Relaxed structures from a DFT study of NH2 adsorbed on bare hexagonal La2O3(0001)

They can include metastable forms and reference structures, such as a clean host or a free molecule. Learned potentials proposed many of the starting structures, and made any amorphous part.

A slab (H2La36NO54, net moment 1 μB), relaxed in r2SCAN+rVV10 with the first 45 atoms held:
93
Lattice="11.7859 0 0 -5.893 10.2069 0 0 0 27" pbc="T T F"
O 1.963 1.134 5
O 5.891 1.134 5
O 9.82 1.134 5
O -0.001 4.536 5
O 3.927 4.536 5
O 7.856 4.536 5
O -1.966 7.938 5
O 1.963 7.938 5
O 5.891 7.938 5
La -0.001 2.267 5.603
La 3.928 2.267 5.603
La 7.856 2.267 5.603
La -1.965 5.67 5.603
La 1.963 5.67 5.603
La 5.892 5.67 5.603
La -3.93 9.072 5.603
La -0.001 9.072 5.603
La 3.928 9.072 5.603
O 3.926 0 7.106
O 7.855 0 7.106
O 11.784 0 7.106
O 1.962 3.402 7.106
O 5.891 3.402 7.106
O 9.819 3.402 7.106
O -0.002 6.805 7.106
O 3.926 6.805 7.106
O 7.855 6.805 7.106
La 1.96 1.131 8.585
La 5.888 1.131 8.585
La 9.817 1.131 8.585
La -0.005 4.533 8.585
La 3.924 4.533 8.585
La 7.853 4.533 8.585
La -1.969 7.936 8.585
La 1.96 7.936 8.585
La 5.888 7.936 8.585
O -0.004 2.265 9.241
O 3.924 2.265 9.241
O 7.853 2.265 9.241
O -1.968 5.668 9.241
O 1.96 5.668 9.241
O 5.889 5.668 9.241
O -3.933 9.07 9.241
O -0.004 9.07 9.241
O 3.924 9.07 9.241
O 1.964 1.132 11.023
O 5.889 1.134 11.029
O 9.812 1.128 11.035
O -0.002 4.536 11.022
O 3.92 4.531 11.008
O 7.856 4.528 11.036
O -1.969 7.936 11.024
O 1.962 7.935 11.029
O 5.885 7.941 11.036
La -0.005 2.265 11.687
La 3.925 2.274 11.678
La 7.852 2.261 11.695
La -1.965 5.667 11.676
La 1.968 5.664 11.677
La 5.878 5.662 11.68
La -3.932 9.074 11.676
La -0.002 9.071 11.681
La 3.92 9.072 11.695
O 5.857 3.422 13.139
O 3.928 6.763 13.14
O 0.033 0.018 13.172
O -1.932 3.422 13.172
O 1.958 3.398 13.156
O -3.925 6.806 13.18
O -0.013 6.796 13.176
O -1.978 10.199 13.176
O 1.919 10.181 13.153
La 1.984 1.117 14.649
La -0.004 4.561 14.65
La 5.881 1.121 14.654
La 9.815 1.13 14.732
La 3.928 4.536 14.666
La 7.855 4.549 14.651
La -1.973 7.934 14.679
La 1.947 7.935 14.654
La 5.903 7.93 14.65
O 7.825 2.285 15.206
O 3.927 9.037 15.206
O 0.048 2.295 15.314
O 3.929 2.264 15.267
O -1.968 5.668 15.3
O 1.961 5.673 15.267
O 5.893 5.67 15.273
O -3.933 9.07 15.3
O -0.011 9.066 15.285
N 10.465 1.508 17.246
H -0.521 1.035 17.668
H -1.334 2.434 17.674

A slab (H2La36NO54, net moment 1 μB), relaxed in r2SCAN+rVV10 with the first 45 atoms held:
93
Lattice="11.7859 0 0 -5.893 10.2069 0 0 0 27" pbc="T T F"
O 1.963 1.134 5
O 5.891 1.134 5
O 9.82 1.134 5
O -0.001 4.536 5
O 3.927 4.536 5
O 7.856 4.536 5
O -1.966 7.938 5
O 1.963 7.938 5
O 5.891 7.938 5
La -0.001 2.267 5.603
La 3.928 2.267 5.603
La 7.856 2.267 5.603
La -1.965 5.67 5.603
La 1.963 5.67 5.603
La 5.892 5.67 5.603
La -3.93 9.072 5.603
La -0.001 9.072 5.603
La 3.928 9.072 5.603
O 3.926 0 7.106
O 7.855 0 7.106
O 11.784 0 7.106
O 1.962 3.402 7.106
O 5.891 3.402 7.106
O 9.819 3.402 7.106
O -0.002 6.805 7.106
O 3.926 6.805 7.106
O 7.855 6.805 7.106
La 1.96 1.131 8.585
La 5.888 1.131 8.585
La 9.817 1.131 8.585
La -0.005 4.533 8.585
La 3.924 4.533 8.585
La 7.853 4.533 8.585
La -1.969 7.936 8.585
La 1.96 7.936 8.585
La 5.888 7.936 8.585
O -0.004 2.265 9.241
O 3.924 2.265 9.241
O 7.853 2.265 9.241
O -1.968 5.668 9.241
O 1.96 5.668 9.241
O 5.889 5.668 9.241
O -3.933 9.07 9.241
O -0.004 9.07 9.241
O 3.924 9.07 9.241
O 1.965 1.128 11.036
O 5.888 1.134 11.029
O 9.814 1.132 11.022
O -0.007 4.536 11.022
O 3.921 4.528 11.035
O 7.857 4.531 11.008
O -1.971 7.935 11.029
O 1.96 7.936 11.025
O 5.891 7.941 11.036
La -0.004 2.265 11.687
La 3.925 2.261 11.695
La 7.852 2.273 11.677
La -1.976 5.664 11.677
La 1.956 5.666 11.676
La 5.899 5.662 11.679
La -3.929 9.072 11.694
La -0.007 9.072 11.68
La 3.923 9.074 11.677
O 5.92 3.422 13.14
O 7.849 6.764 13.14
O 11.744 0.019 13.171
O 1.924 3.422 13.171
O 9.818 3.398 13.155
O 0.004 6.796 13.176
O 3.917 6.805 13.179
O -1.927 10.181 13.153
O 1.968 10.2 13.174
La -0.004 4.561 14.649
La 1.962 1.131 14.732
La 5.896 1.121 14.653
La 9.794 1.118 14.65
La 3.923 4.549 14.65
La 7.849 4.536 14.665
La -1.956 7.935 14.654
La 1.963 7.933 14.679
La 5.874 7.93 14.65
O 3.952 2.285 15.204
O -3.936 9.037 15.206
O -0.057 2.296 15.314
O 7.848 2.264 15.266
O -1.97 5.673 15.266
O 1.959 5.667 15.301
O 5.885 5.671 15.274
O 0.002 9.066 15.285
O 3.923 9.07 15.298
N 1.321 1.523 17.248
H 0.52 1.06 17.68
H 1.343 2.454 17.666

A slab (H2La36NO54, net moment 1 μB), relaxed in r2SCAN+rVV10 with the first 45 atoms held:
93
Lattice="11.7859 0 0 -5.893 10.2069 0 0 0 27" pbc="T T F"
O 1.963 1.134 5
O 5.891 1.134 5
O 9.82 1.134 5
O -0.001 4.536 5
O 3.927 4.536 5
O 7.856 4.536 5
O -1.966 7.938 5
O 1.963 7.938 5
O 5.891 7.938 5
La -0.001 2.267 5.603
La 3.928 2.267 5.603
La 7.856 2.267 5.603
La -1.965 5.67 5.603
La 1.963 5.67 5.603
La 5.892 5.67 5.603
La -3.93 9.072 5.603
La -0.001 9.072 5.603
La 3.928 9.072 5.603
O 3.926 0 7.106
O 7.855 0 7.106
O 11.784 0 7.106
O 1.962 3.402 7.106
O 5.891 3.402 7.106
O 9.819 3.402 7.106
O -0.002 6.805 7.106
O 3.926 6.805 7.106
O 7.855 6.805 7.106
La 1.96 1.131 8.585
La 5.888 1.131 8.585
La 9.817 1.131 8.585
La -0.005 4.533 8.585
La 3.924 4.533 8.585
La 7.853 4.533 8.585
La -1.969 7.936 8.585
La 1.96 7.936 8.585
La 5.888 7.936 8.585
O -0.004 2.265 9.241
O 3.924 2.265 9.241
O 7.853 2.265 9.241
O -1.968 5.668 9.241
O 1.96 5.668 9.241
O 5.889 5.668 9.241
O -3.933 9.07 9.241
O -0.004 9.07 9.241
O 3.924 9.07 9.241
O 1.963 1.134 11.022
O 5.884 1.129 11.008
O 9.82 1.126 11.036
O -0.005 4.533 11.024
O 3.927 4.532 11.029
O 7.85 4.539 11.036
O -1.965 7.937 11.022
O 1.96 7.938 11.03
O 5.883 7.933 11.036
La 0 2.264 11.677
La 3.932 2.262 11.678
La 7.843 2.259 11.68
La -1.968 5.672 11.676
La 1.962 5.669 11.68
La 5.885 5.669 11.694
La -3.933 9.07 11.687
La -0.004 9.078 11.677
La 3.924 9.066 11.695
O 7.821 0.02 13.139
O 5.893 3.361 13.139
O 0.034 0.02 13.172
O -1.961 3.404 13.18
O 1.951 3.394 13.175
O -3.895 6.823 13.172
O -0.013 6.796 13.176
O 3.883 6.777 13.153
O -1.971 10.203 13.156
La 1.96 1.158 14.65
La -1.945 7.922 14.65
La 5.893 1.133 14.666
La 9.819 1.147 14.651
La -0.008 4.531 14.679
La 3.911 4.532 14.654
La 7.867 4.527 14.65
La 1.952 7.925 14.654
La 5.887 7.934 14.732
O 5.892 5.634 15.205
O 3.897 9.089 15.204
O -0.004 2.265 15.3
O 3.926 2.27 15.266
O 7.857 2.268 15.274
O -1.968 5.668 15.3
O 1.953 5.664 15.286
O -3.881 9.1 15.316
O 0.001 9.068 15.266
N 6.539 8.303 17.247
H -4.45 7.825 17.67
H -5.254 9.23 17.674

A slab (H2La36NO54, net moment 1 μB), relaxed in r2SCAN+rVV10 with the first 45 atoms held:
93
Lattice="11.7859 0 0 -5.893 10.2069 0 0 0 27" pbc="T T F"
O 1.963 1.134 5
O 5.891 1.134 5
O 9.82 1.134 5
O -0.001 4.536 5
O 3.927 4.536 5
O 7.856 4.536 5
O -1.966 7.938 5
O 1.963 7.938 5
O 5.891 7.938 5
La -0.001 2.267 5.603
La 3.928 2.267 5.603
La 7.856 2.267 5.603
La -1.965 5.67 5.603
La 1.963 5.67 5.603
La 5.892 5.67 5.603
La -3.93 9.072 5.603
La -0.001 9.072 5.603
La 3.928 9.072 5.603
O 3.926 0 7.106
O 7.855 0 7.106
O 11.784 0 7.106
O 1.962 3.402 7.106
O 5.891 3.402 7.106
O 9.819 3.402 7.106
O -0.002 6.805 7.106
O 3.926 6.805 7.106
O 7.855 6.805 7.106
La 1.96 1.131 8.585
La 5.888 1.131 8.585
La 9.817 1.131 8.585
La -0.005 4.533 8.585
La 3.924 4.533 8.585
La 7.853 4.533 8.585
La -1.969 7.936 8.585
La 1.96 7.936 8.585
La 5.888 7.936 8.585
O -0.004 2.265 9.241
O 3.924 2.265 9.241
O 7.853 2.265 9.241
O -1.968 5.668 9.241
O 1.96 5.668 9.241
O 5.889 5.668 9.241
O -3.933 9.07 9.241
O -0.004 9.07 9.241
O 3.924 9.07 9.241
O 1.959 1.127 11.022
O 5.89 1.128 11.022
O 9.817 1.131 11.024
O 0.002 4.534 11.036
O 3.924 4.539 11.035
O 7.847 4.533 11.036
O -1.969 7.941 11.008
O 1.958 7.934 11.03
O 5.891 7.934 11.029
La -0.001 2.262 11.677
La 3.924 2.266 11.688
La 7.85 2.262 11.677
La -1.969 5.679 11.68
La 1.964 5.67 11.694
La 5.885 5.67 11.695
La -3.926 9.065 11.678
La -0.011 9.065 11.677
La 3.924 9.067 11.681
O -3.899 6.817 13.14
O -0.041 6.818 13.139
O -0.004 0.008 13.176
O 3.925 -0.001 13.156
O 7.853 0.007 13.175
O 1.959 3.355 13.172
O 5.889 3.356 13.172
O 9.818 3.39 13.18
O 3.926 6.849 13.152
La 5.913 1.117 14.649
La -0.017 4.524 14.649
La 1.937 1.118 14.65
La 9.818 1.136 14.679
La 3.925 4.535 14.732
La 7.865 4.524 14.651
La -1.968 7.931 14.666
La 1.965 7.948 14.654
La 5.883 7.947 14.655
O 1.929 5.682 15.203
O 5.919 5.681 15.208
O 3.925 2.205 15.315
O -0.004 2.265 15.302
O 7.853 2.264 15.299
O -1.969 5.663 15.274
O -3.937 9.066 15.266
O -0.001 9.066 15.267
O 3.924 9.078 15.285
N 3.893 3.786 17.246
H 4.686 3.311 17.678
H 3.068 3.353 17.663

A slab (H2La36NO54, net moment 1 μB), relaxed in r2SCAN+rVV10 with the first 45 atoms held:
93
Lattice="11.7859 0 0 -5.893 10.2069 0 0 0 27" pbc="T T F"
O 1.963 1.134 5
O 5.891 1.134 5
O 9.82 1.134 5
O -0.001 4.536 5
O 3.927 4.536 5
O 7.856 4.536 5
O -1.966 7.938 5
O 1.963 7.938 5
O 5.891 7.938 5
La -0.001 2.267 5.603
La 3.928 2.267 5.603
La 7.856 2.267 5.603
La -1.965 5.67 5.603
La 1.963 5.67 5.603
La 5.892 5.67 5.603
La -3.93 9.072 5.603
La -0.001 9.072 5.603
La 3.928 9.072 5.603
O 3.926 0 7.106
O 7.855 0 7.106
O 11.784 0 7.106
O 1.962 3.402 7.106
O 5.891 3.402 7.106
O 9.819 3.402 7.106
O -0.002 6.805 7.106
O 3.926 6.805 7.106
O 7.855 6.805 7.106
La 1.96 1.131 8.585
La 5.888 1.131 8.585
La 9.817 1.131 8.585
La -0.005 4.533 8.585
La 3.924 4.533 8.585
La 7.853 4.533 8.585
La -1.969 7.936 8.585
La 1.96 7.936 8.585
La 5.888 7.936 8.585
O -0.004 2.265 9.241
O 3.924 2.265 9.241
O 7.853 2.265 9.241
O -1.968 5.668 9.241
O 1.96 5.668 9.241
O 5.889 5.668 9.241
O -3.933 9.07 9.241
O -0.004 9.07 9.241
O 3.924 9.07 9.241
O 1.955 1.128 11.036
O 5.892 1.132 11.022
O 9.818 1.134 11.029
O -0.001 4.528 11.036
O 3.927 4.536 11.022
O 7.849 4.531 11.008
O -1.972 7.941 11.036
O 1.96 7.936 11.025
O 5.891 7.935 11.029
La -0.005 2.261 11.695
La 3.924 2.265 11.687
La 7.853 2.273 11.677
La -1.979 5.662 11.68
La 1.964 5.666 11.676
La 5.896 5.664 11.677
La -3.937 9.072 11.694
La -0.003 9.074 11.676
La 3.927 9.071 11.681
O 9.786 3.422 13.14
O 7.857 6.763 13.14
O 3.963 0.018 13.172
O 1.997 3.422 13.171
O 5.887 3.399 13.156
O 0.003 6.806 13.179
O 3.916 6.796 13.175
O 1.951 10.2 13.175
O 5.848 10.181 13.153
La 5.912 1.117 14.649
La 3.924 4.561 14.65
La 1.958 1.13 14.732
La 9.81 1.121 14.654
La -0.003 4.549 14.65
La 7.857 4.536 14.665
La -1.954 7.93 14.65
La 1.956 7.934 14.679
La 5.876 7.934 14.654
O -0.032 2.285 15.206
O -3.93 9.037 15.205
O 3.977 2.296 15.315
O 7.858 2.264 15.266
O -1.964 5.67 15.273
O 1.961 5.668 15.3
O 5.89 5.673 15.267
O -0.004 9.07 15.3
O 3.917 9.066 15.284
N 2.608 1.506 17.246
H 3.406 1.032 17.67
H 2.597 2.433 17.671
